Relaxed surfaces of CaAu2Al3 (C2/m)

Miller indices refer to the conventional cell with roughly a = 17.1 Å, b = 4.2 Å, c = 10.4 Å, beta = 106.8°. A slab's termination, or an adsorbate's site, needn't be the most stable one. Unless it was free, the lattice is the bulk crystal's, which may come from another functional.

A (11-3) slab with O added as an adsorbate (Al27Au18Ca9O), relaxed in RPBE with the first 32 atoms held:
55
Lattice="8.8305 0 0 2.7722 15.3872 0 0 0 21.8392" pbc="T T F"
Au 2.261 10.822 6.424
Au 1.767 4.734 6.508
Al 2.435 2.228 6.574
Au 6.126 5.983 6.756
Al 8.727 6.591 6.787
Al 9.213 12.66 6.78
Al 6.818 0.027 6.925
Ca 7.824 3.254 6.922
Ca 3.234 7.618 6.962
Al 9.149 9.259 6.999
Al 3.089 13.274 6.983
Al 6.497 8.561 7.064
Al 4.715 10.8 7.117
Ca 6.246 14.183 7.118
Au 0.641 0.512 7.265
Au 7.29 11.126 7.395
Au 4.845 1.711 7.521
Al 4.267 4.322 7.491
Al 1.501 5.19 9.035
Au 10.114 13.775 9.094
Au 9.656 7.744 9.217
Au 5.026 8.965 9.352
Ca 2.212 10.715 9.507
Al 8.162 0.927 9.621
Al 7.682 9.519 9.638
Al 5.473 0.153 9.66
Al 5.87 3.013 9.701
Ca 6.776 6.266 9.67
Al 5.39 11.605 9.718
Al 8.078 12.379 9.679
Al 3.747 13.96 9.67
Ca 2.509 1.817 9.832
Au 8.524 3.573 10.012
Au 3.898 4.798 10.121
Al 3.215 7.358 10.329
Au 6.216 14.13 10.348
Al 9.381 8.216 11.85
Au 8.81 10.785 11.759
Au 6.315 1.483 11.873
Au 4.201 12.144 12.099
Al 8.862 1.82 12.239
Al 7.08 4.041 12.313
Al 4.32 14.796 12.271
Al 4.445 3.324 12.357
Ca 1.524 4.954 12.395
Ca 5.808 9.32 12.422
Ca 9.981 13.768 12.351
Al 4.874 5.991 12.537
Al 6.912 12.456 12.512
Au 7.487 6.601 12.585
Al 7.141 15.383 12.561
Al 2.41 10.38 12.747
Au 2.496 1.774 12.939
Au 3.033 7.867 12.858
O 7.807 13.852 13.253

A (11-3) slab with O added as an adsorbate (Al27Au18Ca9O), relaxed in RPBE with the first 32 atoms held:
55
Lattice="8.8305 0 0 2.7722 15.3872 0 0 0 21.8392" pbc="T T F"
Au 2.261 10.822 6.424
Au 1.767 4.734 6.508
Al 2.435 2.228 6.574
Au 6.126 5.983 6.756
Al 8.727 6.591 6.787
Al 9.213 12.66 6.78
Al 6.818 0.027 6.925
Ca 7.824 3.254 6.922
Ca 3.234 7.618 6.962
Al 9.149 9.259 6.999
Al 3.089 13.274 6.983
Al 6.497 8.561 7.064
Al 4.715 10.8 7.117
Ca 6.246 14.183 7.118
Au 0.641 0.512 7.265
Au 7.29 11.126 7.395
Au 4.845 1.711 7.521
Al 4.267 4.322 7.491
Al 1.501 5.19 9.035
Au 10.114 13.775 9.094
Au 9.656 7.744 9.217
Au 5.026 8.965 9.352
Ca 2.212 10.715 9.507
Al 8.162 0.927 9.621
Al 7.682 9.519 9.638
Al 5.473 0.153 9.66
Al 5.87 3.013 9.701
Ca 6.776 6.266 9.67
Al 5.39 11.605 9.718
Al 8.078 12.379 9.679
Al 3.747 13.96 9.67
Ca 2.509 1.817 9.832
Au 8.498 3.568 9.932
Au 3.903 4.78 10.124
Al 3.216 7.333 10.321
Au 6.21 14.147 10.271
Al 9.307 8.206 11.841
Au 8.696 10.803 11.822
Au 6.33 1.377 11.858
Au 4.067 11.985 12.09
Ca 10.113 13.684 12.225
Al 4.453 3.225 12.318
Al 8.869 1.802 12.397
Al 7.061 4.034 12.357
Ca 5.675 9.302 12.425
Al 6.751 12.481 12.422
Al 4.486 14.551 12.443
Ca 1.46 4.815 12.484
Au 7.355 6.65 12.535
Al 4.791 5.912 12.557
Al 7.228 15.179 12.59
Al 2.27 10.267 12.763
Au 2.575 1.579 12.864
Au 2.941 7.765 12.854
O 8.586 3.458 13.147
